Relaxed structures from a DFT study of gaseous VCl3(SH); name: trichloro(sulfanyl)vanadium

They can include metastable forms and fragments. An ion may have rearranged or come apart. Learned potentials proposed many of the starting structures.

The neutral form of VCl3(SH) (3 Cl, 1 H, 1 S and 1 V atoms, doublet), relaxed in ωB97X-D3(BJ):
6
pbc="F F F"
V -0.402 -0.195 0.183
Cl -0.385 -1.985 -0.968
Cl -2.326 0.716 0.154
Cl 0.313 -0.392 2.177
S 0.826 1.274 -0.832
H 1.975 0.583 -0.715

The cation of VCl3(SH) (3 Cl, 1 H, 1 S and 1 V atoms, charge +1, singlet), relaxed in ωB97X-D3(BJ):
6
pbc="F F F"
V -0.101 -0.392 0.227
Cl -1.765 -0.773 -0.922
Cl -0.663 0.612 1.933
Cl 0.968 -2.083 0.628
S 1.243 0.826 -0.878
H 0.319 1.809 -0.988

The anion of VCl3(SH) (3 Cl, 1 H, 1 S and 1 V atoms, charge -1, triplet), relaxed in ωB97X-D3(BJ):
6
pbc="F F F"
V -0.11 -0.454 -0.099
Cl 1.955 -1.149 -0.615
Cl -0.61 -1.082 1.993
Cl -1.621 -1.23 -1.565
S -0.276 1.825 -0.318
H 0.663 2.091 0.604

The neutral form of VCl2(SH) (2 Cl, 1 H, 1 S and 1 V atoms, triplet), relaxed in ωB97X-D3(BJ):
5
pbc="F F F"
V 0.345 -0.07 -0.478
Cl -0.258 1.152 -2.15
Cl 2.365 -0.615 0.049
S -1.261 -0.764 0.878
H -1.191 0.297 1.701

The cation of VCl2(SH) (2 Cl, 1 H, 1 S and 1 V atoms, charge +1, doublet), relaxed in ωB97X-D3(BJ):
5
pbc="F F F"
V 0.452 -0.061 -0.313
Cl -0.335 1.146 -1.794
Cl 2.368 -0.812 -0.262
S -0.716 -0.486 1.428
H -1.768 0.212 0.94

The anion of VCl2(SH) (2 Cl, 1 H, 1 S and 1 V atoms, charge -1, quartet), relaxed in ωB97X-D3(BJ):
5
pbc="F F F"
V 0.211 -0.111 -0.654
Cl -0.064 1.233 -2.51
Cl 2.277 -0.388 0.358
S -1.554 -0.554 0.858
H -0.87 -0.181 1.948
